Relaxed structures: Fm-3m CaTe(100) on Fd-3m Gd2Ti2O7(100)

5 cells of CaTe(100) on 2 of Gd2Ti2O7(100), with [031] along [001]; the film is strained by +0.8% and +0.8% in the plane and +0.0% along its normal. The learned potential PET-MAD placed the film on the substrate, for up to three pairs of terminations. DFT then relaxed up to 6 Å on each side of the interface, with the rest of the substrate held and the rest of the film rigid, and the same atoms of each slab alone.

The interface (30 Ca, 32 Gd, 112 O, 30 Te and 32 Ti atoms), relaxed in r2SCAN+rVV10:
236
Lattice="7.1646 7.1646 0 -7.1646 7.1646 0 0 0 53.76" pbc="T T F"
O -1.652 2.291 6.955
O -1.652 9.455 6.955
Ti -1.786 3.554 8.209
Gd -1.412 7.601 8.207
Gd 5.752 7.601 8.207
Ti -1.786 10.718 8.209
O -0.809 5.143 8.691
O -0.809 12.307 8.691
O -3.425 3.996 8.809
O 3.74 3.996 8.809
O -3.28 7.293 9.109
O 3.885 7.293 9.109
O 1.277 2.473 9.234
O 1.277 9.637 9.234
O -1.568 2.273 9.483
O -1.568 9.438 9.483
O 0.007 0.127 9.839
O 0.008 7.291 9.839
Gd -3.907 9.218 10.072
Gd 3.258 9.218 10.072
Ti 0.162 1.99 10.514
Ti -0.111 5.514 10.464
Gd -3.611 5.621 10.469
Gd 3.554 5.621 10.469
Ti 0.162 9.154 10.514
Ti -0.111 12.679 10.464
O 0 3.735 11.366
O -5.646 5.792 11.436
O 1.519 5.792 11.436
O 0 10.9 11.366
O -1.573 5.749 11.498
O 5.591 5.749 11.498
O -3.599 3.656 11.624
O 3.566 3.656 11.624
O -5.59 8.737 11.694
O 1.574 8.737 11.694
O -1.327 1.506 11.848
O -1.327 8.671 11.848
O -3.592 7.155 12.242
O 3.573 7.155 12.242
Gd -1.804 3.546 12.895
Ti -1.779 7.288 12.937
Ti 5.386 7.288 12.937
Gd -1.804 10.711 12.895
Gd 1.836 3.604 12.959
Ti -5.33 7.201 12.959
Ti 1.835 7.201 12.959
Gd 1.836 10.768 12.959
O 0 0 13.724
O 0 7.165 13.724
O 0 3.582 14.191
O -5.043 5.704 14.191
O -2.122 5.704 14.191
O 2.122 5.704 14.191
O 5.043 5.704 14.191
O -5.043 8.625 14.191
O -2.122 8.625 14.191
O 2.122 8.625 14.191
O 5.043 8.625 14.191
O 0 10.747 14.191
O -3.582 3.582 14.659
O 3.582 3.582 14.659
Gd 0 1.791 15.458
Ti -3.582 5.373 15.458
Gd 0 5.373 15.458
Ti 3.582 5.373 15.458
Ti -3.582 8.956 15.458
Gd 0 8.956 15.458
Ti 3.582 8.956 15.458
Gd 0 12.538 15.458
O -3.582 7.165 16.257
O 3.582 7.165 16.257
O 0 0 16.724
O -2.122 2.122 16.724
O 2.122 2.122 16.724
O -5.043 5.043 16.724
O -2.122 5.043 16.724
O 2.122 5.043 16.724
O 5.043 5.043 16.724
O 0 7.165 16.724
O -2.122 9.286 16.724
O 2.122 9.286 16.724
O 0 3.582 17.192
O 0 10.747 17.192
Ti -1.791 3.582 17.991
Ti 1.791 3.582 17.991
Gd -5.373 7.165 17.991
Gd -1.791 7.165 17.991
Gd 1.791 7.165 17.991
Gd 5.373 7.165 17.991
Ti -1.791 10.747 17.991
Ti 1.791 10.747 17.991
O -3.582 3.582 18.79
O 3.582 3.582 18.79
O -1.461 2.122 19.257
O 1.46 2.122 19.257
O -1.46 5.043 19.257
O 1.46 5.043 19.257
O -3.582 7.165 19.257
O 3.582 7.165 19.257
O -1.46 9.286 19.257
O 1.46 9.286 19.257
O -1.461 12.207 19.257
O 1.46 12.207 19.257
O 0 0 19.725
O 0 7.165 19.725
Ti 0 1.791 20.524
Gd -3.582 5.373 20.524
Ti 0 5.373 20.524
Gd 3.582 5.373 20.524
Gd -3.582 8.956 20.524
Ti 0 8.956 20.524
Gd 3.582 8.956 20.524
Ti 0 12.538 20.524
O 0 3.582 21.323
O 0 10.747 21.323
O -1.46 1.461 21.79
O 1.46 1.461 21.79
O -3.582 3.582 21.79
O 3.582 3.582 21.79
O -5.704 5.704 21.79
O -1.46 5.704 21.79
O 1.461 5.704 21.79
O 5.704 5.704 21.79
O -1.46 8.625 21.79
O 1.46 8.625 21.79
O -3.582 7.165 22.258
O 3.582 7.165 22.258
Ti -1.77 7.137 23.004
Ti 1.784 7.074 23.04
Ti 5.386 7.156 23.033
Gd -1.77 3.597 23.053
Gd 1.773 3.621 23.058
Ti -5.36 7.029 23.076
Gd -1.761 10.807 23.064
Gd 1.794 10.872 23.11
O -0.017 7.197 23.779
O -0.019 14.29 23.754
O -4.917 5.722 24.248
O 0.006 3.596 24.307
O -2.004 5.68 24.321
O 2.058 5.732 24.328
O 5.044 5.699 24.325
O -5.13 8.627 24.371
O 5.078 8.625 24.429
O -2.045 8.696 24.436
O 2.013 8.691 24.361
O -0.002 10.845 24.375
O -3.523 3.559 24.703
O 3.496 3.557 24.782
Gd -0.044 1.613 25.398
Ti -3.66 8.866 25.401
Gd -0.001 8.887 25.493
Ti 3.424 8.953 25.457
Ti -3.299 5.262 25.688
Gd -0.041 5.393 25.683
Ti 3.708 5.355 25.659
Gd -0.279 12.478 25.922
O -3.481 7.118 26.14
O 3.6 7.236 26.219
O -4.882 4.957 26.793
O -6.792 7.229 26.824
O -2.249 12.056 26.815
O 0.181 3.326 26.946
O -2.021 4.833 26.893
O 0.297 7.261 26.903
O 2.148 5.194 27.042
O -4.331 9.209 27.147
O 2.553 9.409 27.054
O 0.04 10.492 27.14
Ti 1.839 3.485 27.672
Gd -4.958 6.968 27.909
Gd 2.116 7.306 27.948
Ti 1.526 10.921 28.009
Ca -0.992 3.828 28.923
O 1.068 12.413 28.937
O 1.305 3.26 29.291
Te 2.149 9.619 30.429
Te 0.74 5.94 30.742
Te -3.645 7.072 30.808
Te -0.83 1.25 30.859
Te -2.261 11.329 30.923
Ca -0.901 8.55 31.015
Ca 0.581 12.747 31.017
Ca 2.089 2.707 31.21
Ca 3.69 6.949 31.303
Ca -0.82 1.398 34.089
Te -2.242 4.205 34.116
Ca 0.558 5.63 34.071
Ca -3.637 7.014 34.08
Te -0.764 8.526 34.12
Ca -2.221 11.352 34.137
Te 0.645 12.792 34.145
Te 2.06 2.776 34.232
Te 3.464 7.077 34.245
Ca 2.124 9.979 34.154
Te -0.799 1.343 37.309
Ca 2.067 2.776 37.309
Ca -2.232 4.209 37.309
Te 0.634 5.642 37.309
Te -3.665 7.075 37.309
Ca 3.499 7.075 37.309
Ca -0.799 8.508 37.309
Te 2.067 9.941 37.309
Te -2.232 11.373 37.309
Ca 0.634 12.806 37.309
Ca -0.799 1.343 40.488
Te 2.067 2.776 40.488
Te -2.232 4.209 40.488
Ca 0.634 5.642 40.488
Ca -3.665 7.075 40.488
Te 3.499 7.075 40.488
Te -0.799 8.508 40.488
Ca 2.067 9.941 40.488
Ca -2.232 11.373 40.488
Te 0.634 12.806 40.488
Te -0.798 1.346 43.634
Te 0.635 5.645 43.634
Te -3.664 7.078 43.634
Te 2.068 9.944 43.634
Te -2.231 11.377 43.634
Ca 2.073 2.78 43.685
Ca -2.226 4.213 43.685
Ca 3.506 7.079 43.685
Ca -0.793 8.512 43.685
Ca 0.64 12.81 43.685
Ca -0.796 1.343 46.719
Ca 0.636 5.642 46.719
Ca -3.662 7.075 46.719
Ca 2.069 9.941 46.719
Ca -2.229 11.374 46.719
Te 2.068 2.777 46.881
Te -2.231 4.21 46.881
Te 3.501 7.076 46.881
Te -0.798 8.509 46.881
Te 0.635 12.808 46.881

The strained slab of Fm-3m CaTe(100) alone (30 Ca and 30 Te atoms), relaxed in r2SCAN+rVV10:
60
Lattice="7.1646 7.1646 0 -7.1646 7.1646 0 0 0 30.24" pbc="T T F"
Te -0.808 1.356 7.141
Te 0.627 5.652 7.139
Te -3.672 7.086 7.139
Te 2.059 9.952 7.141
Te -2.238 11.386 7.14
Ca 2.062 2.785 7.304
Ca -2.238 4.218 7.305
Ca 3.493 7.085 7.302
Ca -0.805 8.518 7.304
Ca 0.63 12.817 7.307
Ca -0.804 1.355 10.33
Ca 0.629 5.653 10.328
Ca -3.67 7.088 10.33
Ca 2.06 9.95 10.331
Ca -2.236 11.387 10.33
Te 2.059 2.789 10.386
Te -2.238 4.223 10.384
Te 3.493 7.088 10.384
Te -0.809 8.518 10.383
Te 0.626 12.818 10.384
Te -0.806 1.355 13.53
Ca 2.06 2.788 13.53
Ca -2.239 4.22 13.53
Te 0.627 5.653 13.53
Te -3.672 7.086 13.53
Ca 3.493 7.086 13.53
Ca -0.806 8.519 13.53
Te 2.06 9.952 13.53
Te -2.239 11.385 13.53
Ca 0.627 12.818 13.53
Ca -0.806 1.355 16.708
Te 2.06 2.788 16.708
Te -2.239 4.22 16.708
Ca 0.627 5.653 16.708
Ca -3.672 7.086 16.708
Te 3.493 7.086 16.708
Te -0.806 8.519 16.708
Ca 2.06 9.952 16.708
Ca -2.239 11.385 16.708
Te 0.627 12.818 16.708
Te -0.805 1.358 19.855
Ca 2.066 2.792 19.906
Ca -2.232 4.225 19.906
Te 0.628 5.657 19.855
Te -3.671 7.09 19.855
Ca 3.499 7.09 19.906
Ca -0.8 8.523 19.906
Te 2.061 9.955 19.855
Te -2.237 11.388 19.855
Ca 0.633 12.822 19.906
Ca -0.803 1.355 22.939
Ca 0.63 5.654 22.939
Ca -3.669 7.087 22.939
Ca 2.062 9.952 22.939
Ca -2.236 11.385 22.939
Te 2.061 2.789 23.101
Te -2.237 4.222 23.101
Te 3.494 7.087 23.101
Te -0.805 8.52 23.101
Te 0.628 12.819 23.101

The interface (30 Ca, 32 Gd, 112 O, 30 Te and 32 Ti atoms), relaxed in r2SCAN+rVV10:
236
Lattice="7.1646 7.1646 0 -7.1646 7.1646 0 0 0 53.76" pbc="T T F"
O -2.132 5.145 6.885
O 5.033 5.145 6.885
O -2.135 9.179 6.889
O 5.03 9.179 6.889
Ti -2.216 3.58 7.793
Gd -1.688 7.16 7.803
Gd 5.477 7.16 7.803
Ti -2.216 10.744 7.793
O 3.422 3.583 8.921
O 3.422 10.748 8.921
O -3.311 7.164 9.135
O 3.854 7.164 9.135
O -1.302 2.287 9.205
O -1.3 4.877 9.202
O -1.302 9.452 9.205
O -1.3 12.042 9.202
O -0.029 7.164 9.632
O 7.136 7.164 9.632
Gd -3.489 5.367 10.301
Gd 3.675 5.367 10.301
Gd -3.487 8.965 10.299
Gd 3.678 8.965 10.299
Ti -0.191 1.732 10.48
Ti -0.192 5.425 10.483
Ti -0.191 8.897 10.48
Ti -0.192 12.59 10.483
O 0.037 3.582 11.257
O 0.037 10.747 11.257
O -5.589 5.686 11.421
O 1.576 5.686 11.421
O -5.588 8.645 11.42
O 1.577 8.645 11.42
O -3.544 3.581 11.664
O -1.533 5.698 11.666
O 5.631 5.698 11.666
O -1.532 8.631 11.666
O 5.633 8.631 11.666
O -3.544 10.746 11.664
O -3.558 7.163 12.178
O 3.606 7.163 12.178
Gd 1.781 3.582 12.79
Ti -5.279 7.165 12.768
Ti 1.885 7.165 12.768
Gd 1.781 10.747 12.79
Gd -1.816 3.583 12.909
Gd -1.816 10.747 12.909
Ti -1.77 7.165 13.011
Ti 5.394 7.165 13.011
O 0 0 13.658
O 0 7.165 13.658
O 0 3.582 14.125
O -5.043 5.704 14.125
O -2.122 5.704 14.125
O 2.122 5.704 14.125
O 5.043 5.704 14.125
O -5.043 8.625 14.125
O -2.122 8.625 14.125
O 2.122 8.625 14.125
O 5.043 8.625 14.125
O 0 10.747 14.125
O -3.582 3.582 14.593
O 3.582 3.582 14.593
Gd 0 1.791 15.392
Ti -3.582 5.373 15.392
Gd 0 5.373 15.392
Ti 3.582 5.373 15.392
Ti -3.582 8.956 15.392
Gd 0 8.956 15.392
Ti 3.582 8.956 15.392
Gd 0 12.538 15.392
O -3.582 7.165 16.191
O 3.582 7.165 16.191
O 0 0 16.658
O -2.122 2.122 16.658
O 2.122 2.122 16.658
O -5.043 5.043 16.658
O -2.122 5.043 16.658
O 2.122 5.043 16.658
O 5.043 5.043 16.658
O 0 7.165 16.658
O -2.122 9.286 16.658
O 2.122 9.286 16.658
O 0 3.582 17.126
O 0 10.747 17.126
Ti -1.791 3.582 17.925
Ti 1.791 3.582 17.925
Gd -5.373 7.165 17.925
Gd -1.791 7.165 17.925
Gd 1.791 7.165 17.925
Gd 5.373 7.165 17.925
Ti -1.791 10.747 17.925
Ti 1.791 10.747 17.925
O -3.582 3.582 18.724
O 3.582 3.582 18.724
O -1.461 2.122 19.192
O 1.46 2.122 19.192
O -1.46 5.043 19.192
O 1.46 5.043 19.192
O -3.582 7.165 19.192
O 3.582 7.165 19.192
O -1.46 9.286 19.192
O 1.46 9.286 19.192
O -1.461 12.207 19.192
O 1.46 12.207 19.192
O 0 0 19.659
O 0 7.165 19.659
Ti 0 1.791 20.458
Gd -3.582 5.373 20.458
Ti 0 5.373 20.458
Gd 3.582 5.373 20.458
Gd -3.582 8.956 20.458
Ti 0 8.956 20.458
Gd 3.582 8.956 20.458
Ti 0 12.538 20.458
O 0 3.582 21.257
O 0 10.747 21.257
O -1.46 1.461 21.724
O 1.46 1.461 21.724
O -3.582 3.582 21.724
O 3.582 3.582 21.724
O -5.704 5.704 21.724
O -1.46 5.704 21.724
O 1.461 5.704 21.724
O 5.704 5.704 21.724
O -1.46 8.625 21.724
O 1.46 8.625 21.724
O -3.582 7.165 22.192
O 3.582 7.165 22.192
Ti 1.782 7.161 22.846
Ti -5.37 7.167 22.895
Gd 1.764 3.526 22.961
Ti 5.443 7.156 23.037
Gd -1.757 10.738 23.049
Gd 1.744 10.753 22.969
Gd -1.805 3.582 23.067
Ti -1.717 7.129 23.063
O 0.017 0.059 23.607
O 0.018 7.124 23.656
O 0.017 3.534 24.218
O -5.112 5.682 24.2
O 2.063 5.674 24.156
O 2.063 8.599 24.229
O -5.126 8.621 24.346
O 0.049 10.686 24.261
O 5.205 5.641 24.379
O -2.055 5.661 24.4
O 5.108 8.624 24.387
O -2.009 8.597 24.455
O -3.552 10.727 24.537
O 3.605 10.706 24.707
Ti 3.466 5.371 25.249
Ti -3.776 5.42 25.377
Ti -3.643 8.883 25.438
Ti 3.386 8.883 25.417
Gd -0.031 1.654 25.514
Gd 0.191 5.281 25.627
Gd 0.103 8.854 25.675
Gd 0.053 12.341 25.822
O 3.702 7.114 26.105
O -3.62 7.102 26.22
O 2.354 4.955 26.599
O -6.785 7.136 26.748
O 2.244 12.041 26.692
O 2.283 9.188 26.834
O 0.235 3.439 26.94
O 0.387 7.028 26.87
O -4.085 9.62 26.975
O -0.107 10.528 26.974
Gd 2.276 6.924 27.915
Ti 1.767 3.439 28.043
Gd -5.163 6.941 28.163
Ti 1.726 10.764 28.16
O 3.307 10.791 28.838
O 0.872 12.23 28.849
O 1.466 1.883 28.94
O 2.09 4.958 29.041
Te 1.129 8.74 30.385
Te 5.265 7.404 30.688
Ca -0.229 11.907 30.803
Ca -3.183 3.184 30.871
Ca 1.073 1.814 31.132
Te -0.423 4.569 31.127
Te -2.938 10.182 31.051
Ca 2.578 5.586 31.152
Te -4.467 6.23 31.179
Ca -1.63 7.417 31.22
Ca 5.423 7.413 34.072
Te -0.241 11.731 34.103
Te 1.128 1.694 34.249
Ca -0.323 4.529 34.222
Ca -4.57 6.01 34.243
Te 2.567 5.999 34.22
Ca 1.174 8.88 34.213
Ca -3.107 10.282 34.178
Te 3.969 10.265 34.152
Te -1.649 7.441 34.274
Ca 1.154 1.694 37.364
Te -0.279 4.56 37.364
Te -4.578 5.993 37.364
Ca 2.587 5.992 37.364
Ca -1.712 7.425 37.364
Te 5.453 7.425 37.364
Te 1.154 8.858 37.364
Te -3.145 10.291 37.364
Ca 4.02 10.291 37.364
Ca -0.279 11.724 37.364
Te 1.154 1.694 40.542
Ca -0.279 4.56 40.542
Ca -4.578 5.993 40.542
Te 2.587 5.992 40.542
Te -1.712 7.425 40.542
Ca 5.453 7.425 40.542
Ca 1.154 8.858 40.542
Ca -3.145 10.291 40.542
Te 4.02 10.291 40.542
Te -0.279 11.724 40.542
Ca 1.16 1.698 43.739
Te -0.278 4.563 43.688
Te -4.576 5.996 43.688
Ca 2.593 5.997 43.739
Ca -1.705 7.43 43.739
Te 5.454 7.429 43.688
Te 1.155 8.862 43.688
Te -3.143 10.295 43.688
Ca 4.026 10.295 43.739
Ca -0.273 11.728 43.739
Ca -0.276 4.56 46.773
Ca -4.575 5.993 46.773
Ca 5.455 7.426 46.773
Ca 1.157 8.859 46.773
Ca -3.142 10.292 46.773
Te 1.155 1.695 46.935
Te 2.588 5.994 46.935
Te -1.71 7.427 46.935
Te 4.021 10.292 46.935
Te -0.277 11.725 46.935
